Relaxed structures from a DFT study of one He atom in organosilicate glass (SiCOH) with CH2 as a quarter of its bridges (modelled as Si32C16O48H32)

They can include metastable forms, forms that only their symmetry keeps from distorting, and reference structures, such as a clean host or a free molecule. Many lattices were held, and may come from another functional. Learned potentials proposed many of the starting structures, and made any amorphous part.

A cell of the film with one added He (16 C, 32 H, 1 He, 48 O and 32 Si atoms), relaxed in r2SCAN+rVV10:
129
Lattice="11.8382 0.1619 0.2626 0.1612 11.999 0.07 0.2624 0.0721 12.0268" pbc="T T T"
C 9.438 9.135 0.268
O 8.103 4.067 0.471
H 9.856 10.03 0.75
O 4.806 1.439 0.811
H 1.401 0.944 0.875
O 8.36 6.613 0.94
O 2.396 9.822 0.98
H 7.409 11.537 0.984
H 4.125 3.862 1.385
Si 5.91 9.695 1.545
Si 8.542 8.112 1.571
H 7.298 2.48 1.729
Si 8.071 5.179 1.656
C 6.706 11.345 1.803
O 7.052 8.625 1.976
Si 5.616 0.89 2.13
H 1.114 4.861 2.141
O 6.622 5.118 2.373
C 4.091 4.062 2.463
H 10.321 4.819 2.463
H 2.502 7.365 2.477
O 4.602 9.514 2.484
Si 2.983 9.671 2.478
C 6.7 2.282 2.626
H 3.926 5.149 2.565
H 7.338 11.173 2.689
H 0.261 3.46 2.808
O 2.341 1.703 2.894
H 10.565 8.308 2.936
C 1.042 4.2 3.015
C 9.356 4.962 2.97
H 1.113 8.283 3.043
Si 5.832 3.863 3.128
C 9.523 8.039 3.161
C 2.201 8.174 3.16
Si 2.638 3.282 3.28
O 2.572 11.036 3.252
O 4.611 0.537 3.383
H 7.397 1.98 3.413
H 9.181 4.051 3.559
Si 3.015 0.442 3.701
H 9.146 8.829 3.826
Si 9.645 6.428 4.102
Si 0.627 5.17 4.523
O 11.194 6.325 4.618
He 6.63 10.195 4.784
O 3.013 3.295 4.877
O 1.91 6.071 4.931
Si 2.473 7.584 4.867
C 6.035 4.1 4.979
H 7.007 4.618 5.05
H 6.902 0.764 5.098
H 5.287 4.834 5.32
O 4.047 7.536 5.272
O 8.681 6.395 5.432
C 2.64 0.588 5.485
H 1.558 0.429 5.595
H 8.248 1.787 5.621
O 0.324 4.138 5.748
C 7.285 1.359 5.938
O 1.7 8.547 5.911
H 8.972 10.671 5.851
Si 3.112 2.241 6.117
O 6.505 7.64 6.147
H 3.291 11.777 6.097
Si 6.127 2.772 6.288
Si 4.97 7.958 6.52
O 4.634 2.221 6.665
Si 7.893 7.018 6.703
O 4.75 9.526 6.848
C 9.132 10.973 6.897
H 10.017 11.632 6.874
Si 0.975 3.983 7.217
O 11.179 9.033 7.243
O 2.102 2.822 7.256
Si 0.925 8.92 7.268
O 8.73 8.195 7.413
Si 7.752 12.14 7.373
O 6.326 11.41 7.646
O 6.735 3.424 7.656
O 1.663 5.377 7.686
O 1.326 10.445 7.67
O 7.571 5.902 7.831
O 4.547 7.144 7.846
Si 9.699 9.44 7.773
Si 5.058 10.541 8.076
O 3.73 11.423 8.337
O 1.321 7.863 8.442
O 11.616 3.806 8.515
Si 6.881 4.675 8.64
O 8.041 0.861 8.702
Si 2.193 11.166 8.849
Si 1.592 6.35 8.987
O 1.457 0.641 9.176
O 5.402 5.081 9.188
Si 4.58 6.465 9.308
H 3.897 2.244 9.41
O 9.83 9.626 9.394
O 5.374 9.75 9.437
O 3.036 6.268 9.756
O 7.782 4.271 9.91
Si 11.656 4.101 10.12
H 11.182 6.469 10.192
H 2.761 9.188 10.191
Si 7.682 0.712 10.267
C 2.126 10.072 10.313
C 12.1 5.893 10.385
O 5.341 7.369 10.414
O 7.61 8.772 10.39
H 1.094 9.714 10.427
O 6.088 0.73 10.498
Si 1.804 1.59 10.493
C 3.586 2.146 10.459
O 0.901 2.943 10.52
Si 6.008 8.829 10.591
O 10.218 3.758 10.736
Si 8.882 9.737 10.715
H 3.646 3.151 10.895
O 8.422 11.295 10.889
Si 8.663 3.534 11.038
O 8.349 1.94 11.085
H 0.534 5.91 11.17
Si 4.717 0.992 11.332
O 4.148 11.553 11.587
Si 2.629 10.987 11.81
H 0.348 0.273 11.963
C 1.422 0.505 11.961
H 10.569 8.581 12.032
O 5.714 9.406 12.056

A cell of the film with one added He (16 C, 32 H, 1 He, 48 O and 32 Si atoms), relaxed in r2SCAN+rVV10:
129
Lattice="11.8382 0.1619 0.2626 0.1612 11.999 0.07 0.2624 0.0721 12.0268" pbc="T T T"
C 9.444 9.124 0.259
O 8.071 4.066 0.477
H 9.878 10.011 0.741
O 4.81 1.43 0.822
H 1.418 0.941 0.902
O 8.349 6.609 0.942
O 2.41 9.816 0.993
H 7.448 11.53 1.051
H 4.119 3.854 1.407
Si 8.551 8.108 1.57
Si 5.922 9.693 1.565
H 7.3 2.487 1.748
Si 8.059 5.178 1.664
C 6.712 11.343 1.842
O 7.069 8.628 1.992
Si 5.62 0.892 2.145
H 1.106 4.855 2.167
O 6.616 5.121 2.394
C 4.086 4.057 2.484
H 10.318 4.822 2.453
H 2.515 7.356 2.494
O 4.612 9.505 2.499
Si 2.994 9.664 2.492
C 6.7 2.285 2.642
H 3.918 5.144 2.583
H 0.254 3.456 2.838
H 7.306 11.165 2.755
O 2.338 1.698 2.915
H 10.601 8.257 2.895
C 1.038 4.195 3.042
C 9.356 4.959 2.967
H 1.123 8.276 3.05
Si 5.828 3.864 3.148
C 9.554 8.027 3.144
C 2.21 8.167 3.173
Si 2.633 3.276 3.303
O 2.581 11.03 3.263
O 4.612 0.541 3.396
H 7.394 1.982 3.431
H 9.188 4.046 3.554
Si 3.018 0.437 3.717
H 9.22 8.839 3.804
Si 9.644 6.425 4.1
Si 0.623 5.167 4.549
O 11.185 6.313 4.639
O 3.006 3.289 4.901
Si 2.473 7.585 4.884
C 6.031 4.097 5
O 1.9 6.075 4.957
H 6.876 0.753 5.114
H 7.005 4.611 5.071
H 5.286 4.834 5.343
O 4.047 7.533 5.293
O 8.664 6.407 5.417
C 2.648 0.576 5.502
H 1.571 0.401 5.616
H 8.232 1.77 5.621
O 0.32 4.139 5.777
C 7.27 1.348 5.949
O 1.702 8.558 5.92
H 8.83 10.581 5.858
Si 3.106 2.231 6.138
H 3.312 11.77 6.11
O 6.513 7.681 6.157
Si 6.121 2.765 6.307
Si 4.973 7.973 6.534
He 11.192 1.548 6.718
O 4.627 2.221 6.688
Si 7.889 7.02 6.701
H 9.963 11.577 6.742
O 4.735 9.538 6.861
C 9.079 10.932 6.872
Si 0.974 3.977 7.244
O 11.178 9.045 7.242
O 2.09 2.806 7.275
Si 0.922 8.924 7.277
O 8.749 8.163 7.438
Si 7.738 12.128 7.382
O 6.733 3.41 7.677
O 1.676 5.365 7.712
O 1.319 10.447 7.688
O 6.308 11.417 7.676
O 7.55 5.893 7.81
Si 9.694 9.433 7.774
O 4.566 7.155 7.861
Si 5.041 10.545 8.098
O 1.316 7.859 8.444
O 3.716 11.429 8.362
O 11.617 3.81 8.549
Si 6.879 4.674 8.643
O 8.051 0.84 8.707
Si 2.178 11.169 8.871
Si 1.598 6.351 9.001
O 1.44 0.641 9.204
O 5.403 5.082 9.199
Si 4.59 6.472 9.321
H 3.89 2.235 9.422
O 9.828 9.647 9.391
O 5.352 9.744 9.455
O 3.044 6.284 9.767
O 7.796 4.288 9.907
Si 11.66 4.109 10.153
H 11.194 6.475 10.223
H 2.742 9.184 10.203
Si 7.687 0.713 10.274
C 2.113 10.071 10.333
C 12.113 5.899 10.41
O 5.353 7.367 10.434
O 7.609 8.788 10.381
O 6.092 0.732 10.506
Si 1.801 1.589 10.518
C 3.584 2.142 10.473
H 1.08 9.721 10.454
O 0.897 2.943 10.554
Si 6.009 8.833 10.604
Si 8.883 9.746 10.716
O 10.22 3.782 10.776
H 3.65 3.149 10.905
O 8.427 11.302 10.914
Si 8.66 3.546 11.045
O 8.353 1.951 11.078
H 0.557 5.919 11.193
Si 4.72 0.987 11.342
O 4.152 11.548 11.593
Si 2.633 10.984 11.826
H 0.358 0.272 12
C 1.431 0.503 11.99
H 10.564 8.559 12.012
O 5.733 9.411 12.072

A cell of the film with one added He (16 C, 32 H, 1 He, 48 O and 32 Si atoms), relaxed in r2SCAN+rVV10:
129
Lattice="11.8382 0.1619 0.2626 0.1612 11.999 0.07 0.2624 0.0721 12.0268" pbc="T T T"
O 8.103 4.058 0.452
H 9.879 10.012 0.718
O 4.821 1.427 0.796
H 1.407 0.953 0.859
O 8.369 6.604 0.916
O 2.401 9.832 0.965
H 7.459 11.522 1.038
H 4.137 3.854 1.365
Si 8.55 8.105 1.544
Si 5.919 9.691 1.53
Si 8.078 5.173 1.636
H 7.309 2.478 1.718
C 6.715 11.335 1.822
O 7.058 8.614 1.947
Si 5.627 0.888 2.121
H 1.124 4.864 2.119
He 9.793 0.669 2.316
C 4.101 4.059 2.442
H 10.329 4.812 2.441
O 6.63 5.117 2.356
H 3.935 5.147 2.538
H 2.5 7.366 2.461
O 4.607 9.505 2.463
Si 2.99 9.672 2.461
C 6.709 2.281 2.614
H 7.3 11.15 2.74
H 0.269 3.463 2.784
O 2.347 1.704 2.876
C 9.364 4.956 2.949
H 10.578 8.291 2.899
C 1.051 4.203 2.992
H 1.116 8.29 3.03
Si 5.84 3.862 3.112
C 9.534 8.033 3.131
C 2.204 8.177 3.144
O 2.583 11.036 3.24
Si 2.645 3.283 3.26
O 4.617 0.544 3.372
H 7.405 1.982 3.403
H 9.188 4.047 3.54
Si 3.02 0.445 3.687
H 9.169 8.83 3.793
Si 9.651 6.425 4.077
Si 0.633 5.171 4.501
O 11.2 6.324 4.596
O 3.018 3.3 4.857
O 1.913 6.074 4.912
Si 2.478 7.587 4.851
C 6.042 4.103 4.963
H 7.015 4.619 5.034
H 6.9 0.763 5.086
H 5.295 4.839 5.303
O 4.053 7.537 5.256
O 8.685 6.395 5.406
C 2.638 0.596 5.47
H 1.555 0.441 5.574
H 8.25 1.787 5.598
O 0.328 4.137 5.724
H 8.888 10.621 5.828
C 7.288 1.361 5.923
O 1.707 8.55 5.897
Si 3.114 2.248 6.099
O 6.516 7.648 6.125
H 3.283 11.785 6.087
Si 6.131 2.774 6.272
Si 4.981 7.967 6.499
O 4.637 2.225 6.646
Si 7.901 7.016 6.681
O 4.766 9.536 6.819
H 9.997 11.604 6.758
C 9.11 10.956 6.854
O 2.107 2.833 7.239
Si 0.975 3.988 7.195
O 11.183 9.044 7.222
Si 0.928 8.926 7.251
O 8.743 8.184 7.398
Si 7.756 12.141 7.355
O 6.737 3.422 7.643
O 6.326 11.423 7.636
O 1.656 5.387 7.662
Si 9.699 9.442 7.749
O 1.328 10.451 7.653
O 7.576 5.899 7.805
O 4.559 7.16 7.829
Si 5.063 10.545 8.057
O 3.732 11.421 8.318
O 1.319 7.871 8.427
O 11.616 3.808 8.494
Si 6.885 4.677 8.621
O 8.058 0.85 8.686
Si 2.196 11.17 8.833
Si 1.591 6.355 8.966
O 1.466 0.647 9.159
O 5.408 5.09 9.168
Si 4.584 6.474 9.288
H 3.907 2.26 9.401
O 9.826 9.64 9.368
O 5.377 9.747 9.414
O 3.038 6.27 9.728
O 7.786 4.272 9.891
Si 11.658 4.105 10.099
H 11.182 6.471 10.169
H 2.753 9.191 10.177
Si 7.687 0.708 10.25
C 2.122 10.078 10.299
C 3.593 2.155 10.449
C 12.1 5.896 10.364
O 5.335 7.375 10.404
O 7.612 8.767 10.367
H 1.087 9.725 10.413
O 6.091 0.736 10.473
Si 1.812 1.598 10.476
O 0.907 2.95 10.497
Si 6.01 8.833 10.573
O 10.222 3.758 10.718
Si 8.882 9.736 10.694
H 3.652 3.157 10.892
O 8.416 11.291 10.884
Si 8.666 3.532 11.018
O 8.356 1.938 11.064
H 0.533 5.915 11.15
Si 4.724 0.993 11.315
O 4.149 11.556 11.559
Si 2.631 10.994 11.792
H 0.353 0.284 11.946
C 1.427 0.514 11.945
H 10.567 8.56 11.992
O 5.727 9.423 12.035
C 9.709 9.195 12.264

A cell of the film with one added He (16 C, 32 H, 1 He, 48 O and 32 Si atoms), relaxed in r2SCAN+rVV10:
129
Lattice="11.8382 0.1619 0.2626 0.1612 11.999 0.07 0.2624 0.0721 12.0268" pbc="T T T"
C 9.436 9.133 0.293
O 8.145 4.055 0.497
O 4.822 1.43 0.84
H 9.847 10.033 0.773
H 1.363 0.95 0.878
O 8.384 6.603 0.961
O 2.359 9.832 1
H 7.457 11.512 1.081
H 4.144 3.86 1.39
Si 8.536 8.106 1.591
Si 5.9 9.69 1.554
H 7.307 2.471 1.744
Si 8.093 5.171 1.678
C 6.707 11.326 1.86
O 7.031 8.601 1.964
H 1.132 4.867 2.136
Si 5.627 0.885 2.162
O 6.637 5.112 2.379
C 4.107 4.063 2.467
H 10.334 4.816 2.502
H 2.469 7.375 2.494
O 4.583 9.505 2.479
Si 2.967 9.677 2.49
C 6.714 2.278 2.646
H 3.944 5.15 2.566
H 0.277 3.466 2.801
H 7.286 11.134 2.78
O 2.351 1.708 2.9
C 1.057 4.207 3.011
C 9.366 4.959 3.003
H 10.528 8.352 2.997
Si 5.845 3.862 3.139
H 1.094 8.301 3.079
C 9.491 8.046 3.199
C 2.183 8.185 3.181
Si 2.651 3.287 3.283
O 2.574 11.044 3.268
O 4.616 0.543 3.412
H 7.417 1.985 3.43
H 9.188 4.05 3.594
Si 3.018 0.45 3.717
H 9.075 8.815 3.865
Si 9.651 6.43 4.13
Si 0.638 5.176 4.518
O 11.212 6.341 4.613
O 3.024 3.304 4.88
O 1.923 6.069 4.936
Si 2.473 7.587 4.882
C 6.043 4.112 4.989
H 6.932 0.783 5.122
H 7.013 4.633 5.059
H 5.292 4.845 5.324
O 4.05 7.542 5.278
C 2.635 0.605 5.499
O 8.715 6.381 5.48
H 1.552 0.457 5.606
H 8.268 1.818 5.648
O 0.328 4.14 5.738
O 1.7 8.536 5.94
H 8.977 10.691 5.877
C 7.307 1.384 5.963
Si 3.12 2.255 6.125
H 3.277 11.791 6.117
O 6.506 7.592 6.156
Si 6.136 2.789 6.302
Si 4.98 7.955 6.524
O 4.644 2.232 6.671
Si 7.904 7.012 6.734
O 4.804 9.531 6.832
C 9.144 10.994 6.923
H 10.034 11.646 6.893
Si 0.973 3.992 7.21
Si 7.604 0.164 7.326
O 2.113 2.846 7.261
Si 0.919 8.921 7.29
O 11.173 9.039 7.264
O 8.711 8.224 7.421
O 6.337 11.435 7.648
O 6.737 3.448 7.67
O 1.64 5.395 7.684
O 1.327 10.446 7.686
Si 9.695 9.453 7.795
O 7.599 5.915 7.886
O 4.527 7.171 7.859
Si 5.085 10.542 8.071
O 3.745 11.402 8.331
O 11.609 3.802 8.499
O 1.303 7.87 8.472
O 8.034 0.872 8.737
Si 6.88 4.687 8.669
Si 2.212 11.163 8.855
Si 1.573 6.349 8.998
O 1.498 0.647 9.174
O 5.396 5.104 9.194
Si 4.562 6.481 9.317
O 9.82 9.623 9.418
O 5.41 9.753 9.43
H 3.907 2.284 9.459
He 10.657 0.417 9.841
O 3.019 6.262 9.761
O 7.748 4.257 9.953
Si 11.64 4.089 10.105
H 11.158 6.459 10.189
H 2.77 9.192 10.212
Si 7.661 0.701 10.298
C 2.13 10.075 10.323
C 12.074 5.881 10.385
O 5.308 7.387 10.433
O 7.612 8.739 10.424
H 1.098 9.713 10.422
O 6.065 0.719 10.513
Si 1.807 1.596 10.498
C 3.584 2.163 10.502
O 0.895 2.942 10.503
Si 6.007 8.832 10.603
O 10.203 3.717 10.707
Si 8.872 9.724 10.741
O 8.389 11.276 10.913
H 3.633 3.159 10.96
O 8.322 1.925 11.13
Si 8.655 3.515 11.059
H 0.502 5.892 11.173
Si 4.708 0.994 11.365
O 4.125 11.564 11.623
Si 2.606 10.994 11.826
H 0.322 0.284 11.946
C 1.396 0.511 11.96
H 10.57 8.583 12.061
O 5.71 9.437 12.055

A cell of the film with one added He (16 C, 32 H, 1 He, 48 O and 32 Si atoms), relaxed in r2SCAN+rVV10:
129
Lattice="12.4767 0.0585 -0.1955 0.0595 11.8126 0.023 -0.1961 0.0232 11.8297" pbc="T T T"
Si 1.952 10.902 0.06
H 2.281 3.837 0.171
C 2.328 2.774 0.435
C 10.3 0.246 0.507
H 7.666 8.534 0.513
H 1.287 2.462 0.606
O 0.487 11.214 0.617
Si 6.721 6.271 0.693
H 9.404 11.558 0.741
H 10.161 1.299 0.784
H 8.902 7.351 0.925
H 7.443 3.921 0.974
H 2.468 5.881 1.015
O 5.184 6.746 1.103
C 7.873 7.666 1.157
O 2.95 10.728 1.319
O 5.346 11.782 1.262
Si 11.748 11.298 1.489
C 7.17 4.733 1.659
O 4.738 3.266 1.911
O 11.405 9.747 1.914
H 11.95 5.064 2.018
C 2.517 6.25 2.047
Si 3.225 2.685 2.053
H 1.949 7.19 2.066
Si 4.034 11.545 2.194
H 8.046 4.932 2.291
Si 4.284 6.638 2.468
O 3.327 1.152 2.611
Si 5.813 4.162 2.754
Si 7.86 8.262 2.91
C 12.229 0.455 2.958
H 0.826 0.603 3.035
H 11.73 1.433 2.956
C 12.347 4.97 3.038
O 2.375 3.564 3.122
O 6.641 9.308 3.178
Si 1.742 5.075 3.26
O 4.336 8.016 3.332
O 9.26 9.002 3.251
Si 10.87 9.08 3.297
H 12.135 3.939 3.363
O 4.981 5.442 3.352
O 11.527 7.618 3.504
O 4.418 10.673 3.484
Si 5.171 9.289 3.863
O 6.433 3.289 3.966
O 7.657 7.058 3.998
H 9.037 1.967 4.089
Si 11.462 6.13 4.191
O 9.871 5.732 4.358
O 11.3 10.041 4.516
H 9.78 3.46 4.637
O 2.166 5.657 4.721
Si 12.033 11.496 4.654
C 9.117 2.649 4.952
Si 8.552 6.308 5.134
Si 7.41 3.328 5.268
O 10.99 0.648 5.487
O 5.254 9.242 5.484
H 1.566 10.208 5.51
H 1.786 0.14 5.615
C 1.11 11.158 5.815
C 12.206 6.073 5.898
C 7.52 5.029 5.955
H 6.506 5.446 6.031
Si 9.875 1.535 6.228
Si 1.529 5.552 6.216
H 12.079 7.077 6.326
O 9.074 7.335 6.293
O 6.248 11.556 6.295
O 6.663 2.351 6.352
H 1.381 3.071 6.402
H 11.588 5.401 6.511
H 2.997 3.715 6.655
Si 6.047 9.995 6.671
O 8.635 0.613 6.758
C 1.936 3.867 6.916
O 7.507 9.33 6.853
Si 7.053 0.922 6.968
H 7.9 4.933 6.983
O 2.292 6.662 7.134
He 3.639 0.718 7.306
H 5.023 6.925 7.278
O 10.612 2.227 7.522
Si 8.465 8.212 7.518
O 11.654 10.494 7.589
Si 0.646 11.148 7.586
O 0.456 0.89 8.034
H 5.07 5.319 7.987
O 5.218 9.874 8.068
C 4.889 6.378 8.226
O 9.693 8.87 8.319
Si 11.87 1.962 8.529
O 7.589 7.282 8.521
O 1.684 10.321 8.528
O 6.724 0.975 8.557
Si 3.077 6.608 8.571
H -0.073 7.489 8.588
Si 1.723 3.712 8.748
Si 11.083 9.545 8.787
O 0.14 3.318 9.017
O 2.837 8.061 9.264
O 2.616 2.507 9.41
Si 6.224 6.952 9.388
C -0.086 8.242 9.385
Si 1.585 9.046 9.54
C 2.233 5.296 9.602
Si 5.737 9.853 9.611
O 7.275 10.43 9.63
O 9.022 0.585 9.738
Si 7.482 0.219 9.771
O 11.431 1.318 9.957
H 1.337 5.785 10.013
H 12.152 7.784 10.128
O 5.758 8.34 10.138
O 10.848 10.493 10.094
Si 10.392 0.194 10.517
H 2.874 5.058 10.461
H 7.618 5.357 10.585
O 4.9 10.822 10.611
H 5.939 4.879 10.658
C 6.603 5.754 10.733
O 2.115 0.339 10.902
Si 2.799 1.809 10.855
O 4.396 1.586 11.066
O 1.755 9.552 11.069
O 6.824 0.659 11.191
Si 5.273 0.308 11.496

A cell of the film with one added He (16 C, 32 H, 1 He, 48 O and 32 Si atoms), relaxed in r2SCAN+rVV10:
129
Lattice="12.4767 0.0585 -0.1955 0.0595 11.8126 0.023 -0.1961 0.0232 11.8297" pbc="T T T"
Si 1.951 10.901 0.057
H 2.294 3.839 0.161
C 2.334 2.776 0.425
C 10.296 0.237 0.508
H 7.655 8.537 0.503
H 1.29 2.47 0.594
O 0.491 11.221 0.621
Si 6.719 6.271 0.685
H 9.407 11.536 0.739
H 10.143 1.288 0.787
H 8.898 7.359 0.907
H 7.443 3.922 0.965
H 2.467 5.885 1.016
O 5.183 6.745 1.1
C 7.869 7.67 1.145
O 2.956 10.72 1.311
O 5.35 11.782 1.261
Si 11.75 11.3 1.491
C 7.171 4.734 1.651
O 4.742 3.26 1.912
O 11.413 9.748 1.917
Si 3.227 2.683 2.047
H 11.951 5.07 2.015
C 2.518 6.25 2.048
H 1.952 7.192 2.071
Si 4.035 11.541 2.187
H 8.048 4.934 2.281
Si 4.286 6.635 2.467
O 3.323 1.148 2.602
Si 5.819 4.16 2.75
Si 7.86 8.262 2.9
C 12.224 0.462 2.96
H 0.819 0.619 3.037
H 11.716 1.435 2.957
C 12.346 4.973 3.034
He 7.951 0.08 3.139
O 2.375 3.562 3.115
O 9.264 8.991 3.244
O 6.643 9.308 3.172
Si 1.742 5.073 3.258
O 4.985 5.439 3.349
O 4.342 8.011 3.332
Si 10.873 9.081 3.298
H 12.13 3.941 3.357
O 11.541 7.624 3.511
O 4.418 10.669 3.476
Si 5.174 9.288 3.859
O 6.448 3.292 3.96
O 7.649 7.057 3.986
H 9.09 2.03 4.082
Si 11.463 6.133 4.189
O 9.869 5.746 4.35
O 11.294 10.048 4.516
H 9.796 3.509 4.705
O 2.165 5.652 4.721
Si 12.031 11.501 4.655
C 9.135 2.679 4.971
Si 8.548 6.317 5.126
Si 7.416 3.337 5.269
O 10.991 0.654 5.49
O 5.255 9.246 5.48
H 1.563 10.21 5.508
H 1.785 0.141 5.623
C 1.107 11.159 5.815
C 12.201 6.06 5.897
C 7.514 5.041 5.951
H 6.5 5.457 6.02
Si 9.875 1.539 6.233
Si 1.525 5.545 6.216
O 6.665 2.359 6.348
H 12.067 7.059 6.337
O 9.067 7.349 6.282
O 6.235 11.565 6.296
H 1.376 3.065 6.401
H 11.585 5.379 6.502
H 2.994 3.707 6.65
O 8.63 0.613 6.746
Si 6.041 10.002 6.67
C 1.934 3.861 6.913
O 7.501 9.34 6.857
Si 7.05 0.927 6.963
H 7.89 4.95 6.981
O 2.283 6.657 7.136
H 5.016 6.931 7.272
O 10.61 2.219 7.535
Si 8.459 8.218 7.514
O 11.65 10.49 7.588
Si 0.643 11.142 7.586
O 0.455 0.883 8.04
H 5.068 5.322 7.973
O 5.21 9.879 8.066
C 4.885 6.38 8.218
O 9.688 8.87 8.319
Si 11.871 1.955 8.537
O 7.586 7.281 8.513
O 1.68 10.311 8.523
O 6.728 0.978 8.555
Si 3.074 6.603 8.569
H -0.079 7.482 8.586
Si 1.727 3.703 8.745
Si 11.08 9.541 8.787
O 0.144 3.31 9.021
O 2.831 8.053 9.268
O 2.623 2.495 9.398
Si 6.22 6.951 9.38
C -0.092 8.236 9.384
Si 1.579 9.04 9.539
C 2.24 5.285 9.601
Si 5.734 9.853 9.608
O 7.272 10.43 9.625
O 9.024 0.578 9.735
Si 7.483 0.218 9.766
O 11.434 1.312 9.966
H 1.346 5.769 10.021
H 12.145 7.778 10.127
O 5.756 8.339 10.13
O 10.85 10.487 10.097
Si 10.392 0.188 10.52
H 2.888 5.046 10.454
H 7.612 5.354 10.577
O 4.899 10.818 10.614
H 5.933 4.879 10.651
C 6.599 5.753 10.726
Si 2.803 1.805 10.848
O 2.117 0.336 10.899
O 4.399 1.583 11.062
O 1.744 9.551 11.066
O 6.827 0.656 11.188
Si 5.275 0.305 11.494

A cell of the film with one added He (16 C, 32 H, 1 He, 48 O and 32 Si atoms), relaxed in r2SCAN+rVV10:
129
Lattice="12.4767 0.0585 -0.1955 0.0595 11.8126 0.023 -0.1961 0.0232 11.8297" pbc="T T T"
Si 1.943 10.899 0.061
H 2.284 3.835 0.165
C 2.327 2.772 0.43
C 10.292 0.247 0.513
H 7.676 8.53 0.507
H 1.285 2.464 0.603
O 0.482 11.223 0.621
Si 6.728 6.268 0.686
H 9.398 11.558 0.749
H 10.152 1.3 0.791
H 8.911 7.347 0.926
H 7.452 3.917 0.96
H 2.473 5.878 1.014
O 5.192 6.744 1.099
C 7.88 7.663 1.153
O 2.944 10.72 1.318
O 5.342 11.774 1.257
Si 11.744 11.303 1.494
C 7.177 4.727 1.647
O 4.743 3.256 1.904
O 11.407 9.749 1.917
Si 3.227 2.68 2.048
H 11.96 5.066 2.013
C 2.525 6.246 2.046
H 1.959 7.189 2.067
Si 4.03 11.538 2.189
H 8.051 4.924 2.281
Si 4.293 6.631 2.464
O 3.325 1.146 2.606
Si 5.822 4.153 2.742
Si 7.864 8.26 2.906
C 12.226 0.458 2.965
H 0.821 0.608 3.04
H 11.724 1.434 2.966
C 12.353 4.969 3.033
O 2.383 3.561 3.119
O 6.647 9.308 3.175
Si 1.749 5.072 3.259
O 4.991 5.433 3.344
O 4.348 8.006 3.33
O 9.265 8.996 3.251
Si 10.875 9.078 3.299
H 12.138 3.937 3.355
O 11.537 7.618 3.503
O 4.418 10.664 3.475
Si 5.176 9.285 3.859
O 6.447 3.282 3.953
O 7.656 7.054 3.991
H 9.046 1.965 4.091
Si 11.466 6.128 4.186
O 9.874 5.735 4.35
O 11.303 10.039 4.519
H 9.788 3.458 4.641
O 2.171 5.652 4.721
Si 12.034 11.495 4.66
C 9.122 2.648 4.954
Si 8.555 6.309 5.127
Si 7.415 3.327 5.261
O 10.989 0.643 5.496
O 5.253 9.243 5.479
H 1.565 10.205 5.52
H 1.787 0.137 5.633
C 1.108 11.155 5.824
C 7.523 5.029 5.947
C 12.205 6.061 5.894
H 6.509 5.446 6.022
Si 9.872 1.531 6.233
Si 1.529 5.546 6.216
O 6.661 2.354 6.343
H 12.071 7.06 6.332
O 9.073 7.339 6.285
O 6.235 11.561 6.3
H 1.378 3.065 6.4
H 11.589 5.38 6.498
H 2.995 3.707 6.654
Si 6.041 9.997 6.668
O 8.627 0.611 6.756
O 7.503 9.333 6.848
C 1.935 3.861 6.915
Si 7.045 0.926 6.966
H 7.9 4.931 6.976
O 2.283 6.657 7.138
H 5.012 6.929 7.277
O 10.605 2.222 7.529
Si 8.459 8.213 7.511
O 11.645 10.489 7.594
Si 0.637 11.142 7.593
O 0.448 0.883 8.043
H 5.064 5.321 7.982
O 5.21 9.869 8.063
C 4.881 6.379 8.225
O 9.681 8.868 8.322
Si 11.864 1.958 8.536
O 7.581 7.277 8.506
O 1.673 10.312 8.535
O 6.721 0.989 8.556
Si 3.07 6.603 8.574
H -0.091 7.483 8.594
Si 1.721 3.703 8.746
Si 11.071 9.543 8.793
He 10.122 5.299 8.879
O 0.137 3.314 9.017
O 2.823 8.052 9.274
O 2.612 2.494 9.402
Si 6.221 6.951 9.382
C -0.101 8.237 9.392
Si 1.571 9.038 9.547
C 2.234 5.284 9.604
Si 5.734 9.853 9.604
O 7.269 10.438 9.615
O 9.016 0.591 9.741
Si 7.476 0.226 9.766
O 11.425 1.318 9.966
H 1.34 5.768 10.023
H 12.134 7.779 10.135
O 5.763 8.341 10.133
O 10.834 10.493 10.099
Si 10.383 0.196 10.523
H 2.882 5.043 10.457
H 7.618 5.355 10.572
O 4.895 10.817 10.607
H 5.938 4.881 10.654
C 6.605 5.754 10.726
O 2.111 0.333 10.902
Si 2.794 1.802 10.851
O 4.391 1.581 11.063
O 1.737 9.546 11.075
O 6.817 0.658 11.188
Si 5.267 0.303 11.492
